Relaxed crystal structures

CdAs2O6 (P-31m), relaxed in PBE:
{"group": "P-31m", "cell": {"a": 4.915, "c": 4.978}, "sites": [["Cd", "1a", 0, 0, 0], ["As", "2d", "1/3", "2/3", 0.5], ["O", "6k", 0.3763, 0, 0.2909]]}

NiAs2O6 (P-31m), relaxed in PBE:
{"group": "P-31m", "cell": {"a": 4.841, "c": 4.485}, "sites": [["Ni", "1a", 0, 0, 0], ["As", "2d", "1/3", "2/3", 0.5], ["O", "6k", 0.3615, 0, 0.2714]]}

CrAsO4 (P21/c), relaxed in PBE:
{"group": "P2_1/c", "cell": {"a": 5.898, "b": 4.482, "c": 5.358, "beta": 123.38}, "sites": [["Cr", "2a", 0, 0, 0], ["As", "2b", 0.5, 0, 0], ["O", "4e", 0.1701, 0.3186, 0.309], ["O", "4e", 0.6482, 0.2907, 0.3183]]}

CoAsO4 (P21/c), relaxed in PBE:
{"group": "P2_1/c", "cell": {"a": 5.747, "b": 4.406, "c": 5.288, "beta": 123.46}, "sites": [["Co", "2a", 0, 0, 0], ["As", "2b", 0.5, 0, 0], ["O", "4e", 0.161, 0.312, 0.3068], ["O", "4e", 0.6529, 0.3002, 0.3165]]}

CoAsO4 (P21/c), no spin, relaxed in PBE:
{"group": "P2_1/c", "cell": {"a": 5.741, "b": 4.365, "c": 5.319, "beta": 123.2}, "sites": [["Co", "2a", 0, 0, 0], ["As", "2b", 0.5, 0, 0], ["O", "4e", 0.1671, 0.2994, 0.3189], ["O", "4e", 0.6586, 0.2891, 0.3275]]}

Cr2AsO6 (P42/mnm), relaxed in PBE:
{"group": "P4_2/mnm", "cell": {"a": 4.473, "c": 8.714}, "sites": [["As", "2a", 0, 0, 0], ["Cr", "4e", 0, 0, 0.3361], ["O", "4f", 0.295, 0.295, 0], ["O", "8j", 0.308, 0.308, 0.3373]]}

CoMnAsO6 (P42nm), relaxed in PBE:
{"group": "P4_2nm", "cell": {"a": 4.406, "c": 8.625}, "sites": [["As", "2a", 0, 0, 0], ["Co", "2a", 0, 0, 0.3337], ["Mn", "2a", 0, 0, 0.6636], ["O", "4c", 0.3023, 0.3023, 1.0007], ["O", "4c", 0.3079, 0.3079, 0.3355], ["O", "4c", 0.3088, 0.3088, 0.6636]]}

CoCrAsO6 (P42nm), relaxed in PBE:
{"group": "P4_2nm", "cell": {"a": 4.407, "c": 8.68}, "sites": [["As", "2a", 0, 0, 0], ["Co", "2a", 0, 0, 0.334], ["Cr", "2a", 0, 0, 0.6656], ["O", "4c", 0.3012, 0.3012, 0.0004], ["O", "4c", 0.3065, 0.3065, 0.3369], ["O", "4c", 0.3084, 0.3084, 0.665]]}

Co2AsO6 (P42/mnm), relaxed in PBE:
{"group": "P4_2/mnm", "cell": {"a": 4.351, "c": 8.64}, "sites": [["As", "2a", 0, 0, 0], ["Co", "4e", 0, 0, 0.3336], ["O", "4f", 0.3055, 0.3055, 0], ["O", "8j", 0.3071, 0.3071, 0.3351]]}

CoGeAsO6 (P42nm), no spin, relaxed in PBE:
{"group": "P4_2nm", "cell": {"a": 4.421, "c": 8.672}, "sites": [["As", "2a", 0, 0, 0], ["Co", "2a", 0, 0, 0.3331], ["Ge", "2a", 0, 0, 0.6652], ["O", "4c", 0.3037, 0.3037, 0.0004], ["O", "4c", 0.3083, 0.3083, 0.3356], ["O", "4c", 0.3098, 0.3098, 0.6634]]}

CoVAsO6 (P42nm), relaxed in PBE:
{"group": "P4_2nm", "cell": {"a": 4.439, "c": 8.7}, "sites": [["As", "2a", 0, 0, 0], ["Co", "2a", 0, 0, 0.3332], ["V", "2a", 0, 0, 0.6656], ["O", "4c", 0.3018, 0.3018, 0], ["O", "4c", 0.3074, 0.3074, 0.3353], ["O", "4c", 0.3092, 0.3092, 0.6634]]}
